Relaxed crystal structures

TiAuP (I4/mmm), relaxed in r2SCAN+rVV10:
{"group": "I4/mmm", "cell": {"a": 3.644, "c": 15.576}, "sites": [["Ti", "4e", 0, 0, 0.178], ["Au", "2a", 0, 0, 0], ["Au", "2b", 0, 0, 0.5], ["P", "4e", 0, 0, 0.3341]]}

TiAuP (Pnma), relaxed in r2SCAN+rVV10:
{"group": "Pnma", "cell": {"a": 6.419, "b": 3.383, "c": 8.914}, "sites": [["Ti", "4c", 0.0533, 0.25, 0.6802], ["Au", "4c", 0.1813, 0.25, 0.0099], ["P", "4c", 0.7237, 0.25, 0.1997]]}

TiAuP (P3m1), relaxed in r2SCAN+rVV10:
{"group": "P3m1", "cell": {"a": 3.451, "c": 10.371}, "sites": [["Ti", "1a", 0, 0, 0], ["P", "1b", "1/3", "2/3", 0.1339], ["Ti", "1c", "2/3", "1/3", 0.2796], ["P", "1a", 0, 0, 0.4166], ["Au", "1a", 0, 0, 0.6403], ["Au", "1c", "2/3", "1/3", 0.8273]]}

TiAuP (P3), relaxed in r2SCAN+rVV10:
{"group": "P3", "cell": {"a": 5.967, "c": 38.128}, "sites": [["Ti", "1a", 0, 0, -0.0001], ["Ti", "1b", "1/3", "2/3", -0.0002], ["Ti", "1c", "2/3", "1/3", 0], ["P", "3d", 0.3347, 0.0013, 0.0376], ["Ti", "1a", 0, 0, 0.0802], ["Ti", "1b", "1/3", "2/3", 0.0802], ["Ti", "1c", "2/3", "1/3", 0.0801], ["P", "3d", 0.6667, -0.0002, 0.1161], ["Ti", "3d", 0.3336, 0.0002, 0.1527], ["P", "1a", 0, 0, 0.1935], ["P", "1b", "1/3", "2/3", 0.1935], ["P", "1c", "2/3", "1/3", 0.1935], ["Ti", "3d", 0.3334, 0.0001, 0.2348], ["P", "3d", 0.6667, 0, 0.2708], ["Ti", "1a", 0, 0, 0.3069], ["Ti", "1b", "1/3", "2/3", 0.3069], ["Ti", "1c", "2/3", "1/3", 0.3069], ["P", "3d", 0.3333, 0, 0.348], ["Ti", "1a", 0, 0, 0.3892], ["Ti", "1b", "1/3", "2/3", 0.3892], ["Ti", "1c", "2/3", "1/3", 0.3892], ["P", "3d", 0.6668, 0, 0.4253], ["Ti", "3d", 0.3339, 0.0001, 0.4617], ["P", "1a", 0, 0, 0.5025], ["P", "1b", "1/3", "2/3", 0.5024], ["P", "1c", "2/3", "1/3", 0.5024], ["Ti", "3d", 0.3335, 0.0002, 0.5442], ["P", "3d", 0.6658, -0.0003, 0.5804], ["Au", "1a", 0, 0, 0.6413], ["Au", "3d", 0.5206, 0.0002, 0.6393], ["Au", "1b", "1/3", "2/3", 0.6993], ["Au", "3d", 0.8204, 0.6625, 0.6999], ["Au", "1c", "2/3", "1/3", 0.7601], ["Au", "3d", 0.1699, 0.3349, 0.7592], ["Au", "1a", 0, 0, 0.8177], ["Au", "3d", 0.5012, -0.0024, 0.8194], ["Au", "1b", "1/3", "2/3", 0.8811], ["Au", "3d", 0.8312, 0.6795, 0.8782], ["Au", "1c", "2/3", "1/3", 0.9327], ["Au", "3d", 0.2008, 0.3328, 0.9444]]}

TiP (Fm-3m), relaxed in r2SCAN+rVV10:
{"group": "Fm-3m", "cell": {"a": 4.972}, "sites": [["Ti", "4a", 0, 0, 0], ["P", "4b", 0.5, 0.5, 0.5]]}

TiAuP (Pm), relaxed in r2SCAN+rVV10:
{"group": "Pm", "cell": {"a": 6.045, "b": 3.487, "c": 60.053, "beta": 89.16}, "sites": [["Ti", "1a", 0.6667, 0, 0], ["Ti", "1b", 0.1685, 0.5, -0.0035], ["P", "1a", 0.0051, 0, 0.02], ["P", "1b", 0.4949, 0.5, 0.0203], ["Ti", "1a", 0.3288, 0, 0.0436], ["Ti", "1b", 0.8326, 0.5, 0.0433], ["P", "1a", 0.6605, 0, 0.069], ["P", "1b", 0.1595, 0.5, 0.069], ["Ti", "1a", 0.3227, 0, 0.0951], ["Ti", "1b", 0.823, 0.5, 0.0952], ["P", "1a", -0.0136, 0, 0.1177], ["P", "1b", 0.4863, 0.5, 0.1177], ["Ti", "1a", 0.6498, 0, 0.1404], ["Ti", "1b", 0.1497, 0.5, 0.1404], ["P", "1a", 0.3128, 0, 0.1663], ["P", "1b", 0.8128, 0.5, 0.1663], ["Ti", "1a", 0.6422, 0, 0.1923], ["Ti", "1b", 0.1422, 0.5, 0.1923], ["P", "1a", -0.0278, 0, 0.2149], ["P", "1b", 0.4722, 0.5, 0.2149], ["Ti", "1a", 0.3022, 0, 0.2375], ["Ti", "1b", 0.8022, 0.5, 0.2375], ["P", "1a", 0.6316, 0, 0.2634], ["P", "1b", 0.1316, 0.5, 0.2634], ["Ti", "1a", 0.2946, 0, 0.2894], ["Ti", "1b", 0.7946, 0.5, 0.2894], ["P", "1a", -0.0419, 0, 0.312], ["P", "1b", 0.4581, 0.5, 0.312], ["Ti", "1a", 0.6215, 0, 0.3346], ["Ti", "1b", 0.1215, 0.5, 0.3346], ["P", "1a", 0.2845, 0, 0.3606], ["P", "1b", 0.7845, 0.5, 0.3606], ["Ti", "1a", 0.614, 0, 0.3865], ["Ti", "1b", 0.1139, 0.5, 0.3865], ["P", "1a", -0.0561, 0, 0.4092], ["P", "1b", 0.4439, 0.5, 0.4092], ["Ti", "1a", 0.274, 0, 0.4318], ["Ti", "1b", 0.7738, 0.5, 0.4318], ["P", "1a", 0.6034, 0, 0.4577], ["P", "1b", 0.1033, 0.5, 0.4577], ["Ti", "1a", 0.2661, 0, 0.4836], ["Ti", "1b", 0.7665, 0.5, 0.4837], ["P", "1a", -0.0703, 0, 0.5064], ["P", "1b", 0.4298, 0.5, 0.5063], ["Ti", "1a", 0.592, 0, 0.5292], ["Ti", "1b", 0.0938, 0.5, 0.5292], ["P", "1a", 0.2585, 0, 0.5547], ["P", "1b", 0.7538, 0.5, 0.5548], ["Ti", "1a", 0.5875, 0, 0.5818], ["Ti", "1b", 0.0829, 0.5, 0.5803], ["P", "1a", -0.0762, 0, 0.603], ["P", "1b", 0.4036, 0.5, 0.6043], ["Au", "1a", 0.474, 0, 0.6328], ["Au", "1a", 0.9618, 0, 0.6414], ["Au", "1b", 0.2331, 0.5, 0.664], ["Au", "1b", 0.6867, 0.5, 0.6649], ["Au", "1a", 0.4528, 0, 0.6938], ["Au", "1a", 0.9601, 0, 0.6902], ["Au", "1b", 0.1929, 0.5, 0.7197], ["Au", "1b", 0.712, 0.5, 0.719], ["Au", "1a", 0.4502, 0, 0.7462], ["Au", "1a", 0.9465, 0, 0.7474], ["Au", "1b", 0.1973, 0.5, 0.7741], ["Au", "1b", 0.6909, 0.5, 0.7742], ["Au", "1a", 0.4407, 0, 0.8018], ["Au", "1a", 0.9395, 0, 0.8013], ["Au", "1b", 0.1849, 0.5, 0.8287], ["Au", "1b", 0.6871, 0.5, 0.829], ["Au", "1a", 0.4289, 0, 0.8562], ["Au", "1a", 0.935, 0, 0.8563], ["Au", "1b", 0.1782, 0.5, 0.8842], ["Au", "1b", 0.6777, 0.5, 0.8829], ["Au", "1a", 0.434, 0, 0.911], ["Au", "1a", 0.9139, 0, 0.911], ["Au", "1b", 0.1709, 0.5, 0.9364], ["Au", "1b", 0.6676, 0.5, 0.9403], ["Au", "1a", 0.3991, 0, 0.9665], ["Au", "1a", 0.9309, 0, 0.9657]]}

TiAuP (P21/m), relaxed in r2SCAN+rVV10:
{"group": "P2_1/m", "cell": {"a": 6.064, "b": 3.495, "c": 60.053, "beta": 89.21}, "sites": [["P", "2e", 0.25, 0.25, 0], ["Ti", "2e", 0.5801, 0.25, 0.0226], ["Ti", "2e", 0.08, 0.75, 0.0226], ["P", "2e", 0.9097, 0.25, 0.0485], ["P", "2e", 0.4097, 0.75, 0.0485], ["Ti", "2e", 0.5729, 0.25, 0.0744], ["Ti", "2e", 0.073, 0.75, 0.0744], ["P", "2e", 0.2366, 0.25, 0.0969], ["P", "2e", 0.7366, 0.75, 0.0969], ["Ti", "2e", 0.9002, 0.25, 0.1195], ["Ti", "2e", 0.4004, 0.75, 0.1195], ["P", "2e", 0.5635, 0.25, 0.1454], ["P", "2e", 0.0636, 0.75, 0.1454], ["Ti", "2e", 0.8935, 0.25, 0.1713], ["Ti", "2e", 0.393, 0.75, 0.1713], ["P", "2e", 0.2235, 0.25, 0.194], ["P", "2e", 0.7232, 0.75, 0.1938], ["Ti", "2e", 0.5548, 0.25, 0.2167], ["Ti", "2e", 0.0523, 0.75, 0.2167], ["P", "2e", 0.8808, 0.25, 0.2422], ["P", "2e", 0.3854, 0.75, 0.2423], ["Ti", "2e", 0.5432, 0.25, 0.2692], ["Ti", "2e", 0.0498, 0.75, 0.2676], ["P", "2e", 0.2029, 0.25, 0.2904], ["P", "2e", 0.7214, 0.75, 0.2915], ["Au", "2e", 0.1381, 0.25, 0.3286], ["Au", "2e", 0.6477, 0.25, 0.3199], ["Au", "2e", 0.8672, 0.75, 0.3521], ["Au", "2e", 0.4136, 0.75, 0.351], ["Au", "2e", 0.13, 0.25, 0.378], ["Au", "2e", 0.6427, 0.25, 0.3812], ["Ti", "2e", 0.8924, 0.75, 0.4054], ["Au", "2e", 0.3697, 0.75, 0.4054], ["Au", "2e", 0.1223, 0.25, 0.4319], ["Au", "2e", 0.6359, 0.25, 0.4306], ["Au", "2e", 0.8718, 0.75, 0.4588], ["Au", "2e", 0.3815, 0.75, 0.4595], ["Au", "2e", 0.1223, 0.25, 0.486], ["Au", "2e", 0.6289, 0.25, 0.4869]]}

TiAuP (Pm), relaxed in r2SCAN+rVV10:
{"group": "Pm", "cell": {"a": 6.052, "b": 3.486, "c": 55.356, "beta": 89.32}, "sites": [["Ti", "1a", 0.6667, 0, 0], ["Ti", "1b", 0.1681, 0.5, -0.0038], ["P", "1a", 0.0054, 0, 0.0217], ["P", "1b", 0.4949, 0.5, 0.022], ["Ti", "1a", 0.3295, 0, 0.0473], ["Ti", "1b", 0.8333, 0.5, 0.0469], ["P", "1a", 0.6619, 0, 0.0749], ["P", "1b", 0.1608, 0.5, 0.0749], ["Ti", "1a", 0.3248, 0, 0.1032], ["Ti", "1b", 0.8251, 0.5, 0.1032], ["P", "1a", -0.0107, 0, 0.1277], ["P", "1b", 0.4891, 0.5, 0.1276], ["Ti", "1a", 0.6534, 0, 0.1522], ["Ti", "1b", 0.1534, 0.5, 0.1522], ["P", "1a", 0.3172, 0, 0.1803], ["P", "1b", 0.8172, 0.5, 0.1803], ["Ti", "1a", 0.6473, 0, 0.2085], ["Ti", "1b", 0.1472, 0.5, 0.2085], ["P", "1a", -0.0223, 0, 0.233], ["P", "1b", 0.4777, 0.5, 0.233], ["Ti", "1a", 0.3082, 0, 0.2575], ["Ti", "1b", 0.8082, 0.5, 0.2575], ["P", "1a", 0.6383, 0, 0.2857], ["P", "1b", 0.1383, 0.5, 0.2857], ["Ti", "1a", 0.3021, 0, 0.3138], ["Ti", "1b", 0.802, 0.5, 0.3138], ["P", "1a", -0.0337, 0, 0.3383], ["P", "1b", 0.4662, 0.5, 0.3383], ["Ti", "1a", 0.6304, 0, 0.3629], ["Ti", "1b", 0.1305, 0.5, 0.3629], ["P", "1a", 0.2942, 0, 0.391], ["P", "1b", 0.7942, 0.5, 0.391], ["Ti", "1a", 0.6243, 0, 0.4191], ["Ti", "1b", 0.1243, 0.5, 0.4191], ["P", "1a", -0.0452, 0, 0.4437], ["P", "1b", 0.4548, 0.5, 0.4437], ["Ti", "1a", 0.2851, 0, 0.4682], ["Ti", "1b", 0.7852, 0.5, 0.4682], ["P", "1a", 0.6157, 0, 0.4963], ["P", "1b", 0.115, 0.5, 0.4963], ["Ti", "1a", 0.2794, 0, 0.5243], ["Ti", "1b", 0.7785, 0.5, 0.5244], ["P", "1a", -0.0537, 0, 0.5492], ["P", "1b", 0.4406, 0.5, 0.5492], ["Ti", "1a", 0.6111, 0, 0.5742], ["Ti", "1b", 0.1049, 0.5, 0.5758], ["P", "1a", 0.2865, 0, 0.6016], ["P", "1b", 0.7641, 0.5, 0.6002], ["Au", "1b", 0.1977, 0.5, 0.6313], ["Au", "1b", 0.7008, 0.5, 0.6413], ["Au", "1a", -0.0246, 0, 0.6659], ["Au", "1a", 0.4266, 0, 0.6663], ["Au", "1b", 0.1952, 0.5, 0.698], ["Au", "1b", 0.6957, 0.5, 0.6938], ["Au", "1a", -0.0686, 0, 0.7254], ["Au", "1a", 0.4517, 0, 0.7257], ["Au", "1b", 0.1874, 0.5, 0.7546], ["Au", "1b", 0.689, 0.5, 0.756], ["Au", "1a", 0.9373, 0, 0.7851], ["Au", "1a", 0.4321, 0, 0.7849], ["Au", "1b", 0.1816, 0.5, 0.8147], ["Au", "1b", 0.6809, 0.5, 0.8146], ["Au", "1a", 0.9308, 0, 0.8443], ["Au", "1a", 0.4252, 0, 0.8444], ["Au", "1b", 0.1745, 0.5, 0.8746], ["Au", "1b", 0.6751, 0.5, 0.8732], ["Au", "1a", 0.9111, 0, 0.9037], ["Au", "1a", 0.4315, 0, 0.9036], ["Au", "1b", 0.1693, 0.5, 0.9312], ["Au", "1b", 0.6648, 0.5, 0.9355], ["Au", "1a", 0.9293, 0, 0.9628], ["Au", "1a", 0.3969, 0, 0.9639]]}

TiAuP (Pm), no spin, relaxed in r2SCAN+rVV10:
{"group": "Pm", "cell": {"a": 6.042, "b": 3.474, "c": 37.507, "beta": 87.85}, "sites": [["Ti", "1a", 0.3333, 0, -0.002], ["Ti", "1b", 0.862, 0.5, 0.0049], ["P", "1a", 0.6746, 0, 0.0402], ["P", "1b", 0.184, 0.5, 0.0416], ["Ti", "1a", 0.3403, 0, 0.0835], ["Ti", "1b", 0.8316, 0.5, 0.0836], ["P", "1a", 0.9955, 0, 0.1195], ["P", "1b", 0.4939, 0.5, 0.1203], ["Ti", "1a", 0.654, 0, 0.1565], ["Ti", "1b", 0.1523, 0.5, 0.1565], ["P", "1a", 0.3103, 0, 0.1979], ["P", "1b", 0.8108, 0.5, 0.198], ["Ti", "1a", 0.6335, 0, 0.2396], ["Ti", "1b", 0.1341, 0.5, 0.2396], ["P", "1a", 0.9583, 0, 0.2759], ["P", "1b", 0.4584, 0.5, 0.2759], ["Ti", "1a", 0.2829, 0, 0.3123], ["Ti", "1b", 0.783, 0.5, 0.3123], ["P", "1a", 0.6062, 0, 0.3539], ["P", "1b", 0.1061, 0.5, 0.3539], ["Ti", "1a", 0.2633, 0, 0.3955], ["Ti", "1b", 0.7636, 0.5, 0.3955], ["P", "1a", 0.9219, 0, 0.432], ["P", "1b", 0.422, 0.5, 0.4318], ["Ti", "1a", 0.5793, 0, 0.4686], ["Ti", "1b", 0.0812, 0.5, 0.4686], ["P", "1a", 0.2402, 0, 0.5096], ["P", "1b", 0.7353, 0.5, 0.5097], ["Ti", "1a", 0.5628, 0, 0.553], ["Ti", "1b", 0.0579, 0.5, 0.5505], ["P", "1a", 0.894, 0, 0.5871], ["P", "1b", 0.3733, 0.5, 0.5892], ["Au", "1a", 0.9247, 0, 0.6485], ["Au", "1a", 0.4359, 0, 0.635], ["Au", "1b", 0.1889, 0.5, 0.6854], ["Au", "1b", 0.6433, 0.5, 0.6862], ["Au", "1a", 0.9085, 0, 0.7272], ["Au", "1a", 0.4042, 0, 0.7328], ["Au", "1b", 0.1386, 0.5, 0.7742], ["Au", "1b", 0.653, 0.5, 0.774], ["Au", "1a", 0.8867, 0, 0.8182], ["Au", "1a", 0.3838, 0, 0.8181], ["Au", "1b", 0.1175, 0.5, 0.863], ["Au", "1b", 0.631, 0.5, 0.8616], ["Au", "1a", 0.854, 0, 0.9091], ["Au", "1a", 0.3712, 0, 0.9036], ["Au", "1b", 0.1177, 0.5, 0.9488], ["Au", "1b", 0.5844, 0.5, 0.9543]]}

TiAuP (C2/m), relaxed in r2SCAN+rVV10:
{"group": "C2/m", "cell": {"a": 74.105, "b": 3.478, "c": 6.06, "beta": 90.61}, "sites": [["Ti", "4i", 0.0929, 0, 0.2442], ["Ti", "4i", 0.1296, 0, 0.9049], ["Ti", "4i", 0.1718, 0, 0.9049], ["Ti", "4i", 0.2087, 0, 0.2446], ["Ti", "4i", 0.25, 0, 0.25], ["Ti", "4i", 0.2912, 0, 0.2548], ["Ti", "4i", 0.3283, 0, 0.593], ["Ti", "4i", 0.3696, 0, 0.6024], ["Au", "4i", 0.0005, 0, 0.2473], ["Au", "4i", 0.0435, 0, 0.2625], ["Au", "4i", 0.0453, 0, 0.7478], ["Au", "4i", 0.0856, 0, 0.7736], ["Au", "4i", 0.4315, 0, 0.5203], ["Au", "4i", 0.4343, 0, 0.9728], ["Au", "4i", 0.4776, 0, 0.0034], ["Au", "4i", 0.4781, 0, 0.4906], ["P", "4i", 0.112, 0, 0.5618], ["P", "4i", 0.151, 0, 0.2344], ["P", "4i", 0.1904, 0, 0.5754], ["P", "4i", 0.2297, 0, 0.915], ["P", "4i", 0.2703, 0, 0.5854], ["P", "4i", 0.3097, 0, 0.9246], ["P", "4i", 0.3492, 0, 0.2619], ["P", "4i", 0.3898, 0, 0.9359]]}

TiAuP (P21/m), no spin, relaxed in r2SCAN+rVV10:
{"group": "P2_1/m", "cell": {"a": 6.054, "b": 3.485, "c": 59.694, "beta": 89.13}, "sites": [["P", "2e", 0.25, 0.25, 0], ["Ti", "2e", 0.5797, 0.25, 0.0228], ["Ti", "2e", 0.0798, 0.75, 0.0228], ["P", "2e", 0.909, 0.25, 0.0488], ["P", "2e", 0.409, 0.75, 0.0488], ["Ti", "2e", 0.572, 0.25, 0.0749], ["Ti", "2e", 0.0719, 0.75, 0.0749], ["P", "2e", 0.2355, 0.25, 0.0977], ["P", "2e", 0.7354, 0.75, 0.0977], ["Ti", "2e", 0.899, 0.25, 0.1204], ["Ti", "2e", 0.3989, 0.75, 0.1205], ["P", "2e", 0.5622, 0.25, 0.1465], ["P", "2e", 0.0619, 0.75, 0.1465], ["Ti", "2e", 0.8911, 0.25, 0.1726], ["Ti", "2e", 0.3913, 0.75, 0.1726], ["P", "2e", 0.2209, 0.25, 0.1954], ["P", "2e", 0.721, 0.75, 0.1954], ["Ti", "2e", 0.5495, 0.25, 0.2182], ["Ti", "2e", 0.0519, 0.75, 0.2183], ["P", "2e", 0.8783, 0.25, 0.2441], ["P", "2e", 0.382, 0.75, 0.2444], ["Ti", "2e", 0.5477, 0.25, 0.2707], ["Ti", "2e", 0.0398, 0.75, 0.2697], ["P", "2e", 0.2032, 0.25, 0.2924], ["P", "2e", 0.7052, 0.75, 0.2948], ["Ti", "2e", 0.8856, 0.25, 0.3162], ["Au", "2e", 0.4154, 0.25, 0.3251], ["Au", "2e", 0.1211, 0.75, 0.3464], ["Au", "2e", 0.6676, 0.75, 0.3498], ["Au", "2e", 0.9012, 0.25, 0.3773], ["Au", "2e", 0.3876, 0.25, 0.3751], ["Au", "2e", 0.6358, 0.75, 0.4035], ["Au", "2e", 0.1458, 0.75, 0.404], ["Au", "2e", 0.8849, 0.25, 0.431], ["Au", "2e", 0.3878, 0.25, 0.4315], ["Au", "2e", 0.6324, 0.75, 0.4588], ["Au", "2e", 0.1316, 0.75, 0.4586], ["Au", "2e", 0.8781, 0.25, 0.4862], ["Au", "2e", 0.3765, 0.25, 0.4864]]}
